Relaxed structures from a DFT study of the reaction Mo(N(CH3)2)4* → Mo(CH3NCH2)(N(CH3)2)3* + H* on Si-terminated tetragonal MoSi2(112) precovered with 15.7 Si per nm²

They can include metastable forms and reference structures, such as a clean host or a free molecule. Learned potentials proposed many of the starting structures, and made any amorphous part.

A slab (Mo32Si106), relaxed in rev-vdW-DF2 with the first 64 atoms held:
138
Lattice="12.8556 0 0 -0.0108 12.8556 0 0 0 30" pbc="T T F"
Si 0.033 0.033 6
Si 6.461 0.033 6
Si 3.244 3.247 6
Si 9.672 3.247 6
Si 0.028 6.461 6
Si 6.456 6.461 6
Si 3.239 9.675 6
Si 9.667 9.675 6
Si 4.03 0.817 6.673
Si 10.458 0.817 6.673
Si 0.814 4.031 6.673
Si 7.242 4.031 6.673
Si 4.025 7.245 6.673
Si 10.453 7.245 6.673
Si 0.808 10.459 6.673
Si 7.236 10.459 6.673
Mo 1.63 1.631 7.321
Mo 8.058 1.631 7.321
Mo 4.841 4.845 7.321
Mo 11.269 4.845 7.321
Mo 1.624 8.059 7.321
Mo 8.052 8.059 7.321
Mo 4.836 11.273 7.321
Mo 11.263 11.273 7.321
Si 5.657 2.445 7.968
Si 12.085 2.445 7.968
Si 2.44 5.659 7.968
Si 8.868 5.659 7.968
Si 5.652 8.873 7.968
Si 12.079 8.873 7.968
Si 2.435 12.087 7.968
Si 8.863 12.087 7.968
Si 0.015 0.015 8.641
Si 6.443 0.015 8.641
Si 3.226 3.229 8.641
Si 9.654 3.229 8.641
Si 0.01 6.443 8.641
Si 6.438 6.443 8.641
Si 3.221 9.657 8.641
Si 9.649 9.657 8.641
Mo 4.042 0.829 9.289
Mo 10.47 0.829 9.289
Mo 0.826 4.043 9.289
Mo 7.253 4.043 9.289
Mo 4.037 7.257 9.289
Mo 10.465 7.257 9.289
Mo 0.82 10.471 9.289
Mo 7.248 10.471 9.289
Si 1.642 1.643 9.937
Si 8.069 1.643 9.937
Si 4.853 4.857 9.937
Si 11.281 4.857 9.937
Si 1.636 8.071 9.937
Si 8.064 8.071 9.937
Si 4.847 11.285 9.937
Si 11.275 11.285 9.937
Si 5.639 2.427 10.609
Si 12.066 2.427 10.609
Si 2.422 5.641 10.609
Si 8.85 5.641 10.609
Si 5.633 8.855 10.609
Si 12.061 8.855 10.609
Si 2.417 12.069 10.609
Si 8.845 12.069 10.609
Mo 6.453 6.433 11.242
Mo 0.033 0.04 11.283
Mo 6.443 0.028 11.27
Mo 3.225 3.238 11.292
Mo 9.673 3.245 11.289
Mo 0.002 6.453 11.297
Mo 3.233 9.651 11.264
Mo 9.657 9.68 11.337
Si 7.285 4.008 11.817
Si 4.05 0.819 11.934
Si 10.457 0.843 11.924
Si 0.816 4.01 11.872
Si 4.036 7.263 11.87
Si 10.47 7.289 11.921
Si 0.832 10.478 11.942
Si 7.246 10.456 11.874
Si 4.739 4.866 12.495
Si 1.611 8.029 12.528
Si 8.004 8.011 12.521
Si 1.628 1.627 12.634
Si 8.013 1.632 12.587
Si 4.861 11.224 12.604
Si 11.277 11.313 12.631
Si 11.265 4.823 12.662
Mo 5.633 2.479 13.192
Mo 2.379 5.631 13.183
Mo 5.652 8.756 13.185
Mo 2.49 12.006 13.219
Mo 8.729 12.115 13.229
Mo 12.051 2.37 13.337
Mo 8.882 5.694 13.255
Mo 12.116 8.92 13.351
Si 9.544 3.271 13.838
Si 3.288 9.572 13.819
Si 0.186 0.1 13.909
Si 6.292 0.108 13.878
Si 12.779 6.524 13.884
Si 3.188 3.341 13.96
Si 6.62 4.852 14.013
Si 9.574 9.832 14.001
Si 4.5 6.727 14.344
Si 0.586 4.285 14.41
Si 6.999 10.525 14.443
Si 10.672 0.202 14.608
Si 3.459 1.031 14.62
Si 10.409 7.3 14.595
Si 7.24 7.255 14.784
Si 0.54 10.802 14.819
Si 7.378 2.509 15.086
Si 1.387 8.48 15.056
Si 8.118 0.34 15.638
Si 3.467 11.207 15.624
Si 4.901 3.302 15.675
Si 2.175 6.321 15.696
Si 4.936 9.106 15.689
Si 9.481 4.788 15.762
Si 11.124 9.918 15.807
Si 10.708 2.539 15.875
Si 8.584 8.808 16.064
Si 0.205 2.773 16.196
Si 5.611 12.363 16.201
Si 5.902 5.589 16.261
Si 11.476 5.945 16.353
Si 1.822 1.109 16.611
Si 11.089 12.117 16.749
Si 4.142 7.1 16.837
Si 6.71 10.283 16.854
Si 4.212 1.364 16.969
Si 7.549 3.994 17.044
Si 1.76 10.153 16.982
Si 0.647 4.979 17.08
Si 10.547 8.004 17.094
Si 0.52 12.131 17.065
Si 9.564 0.987 17.429
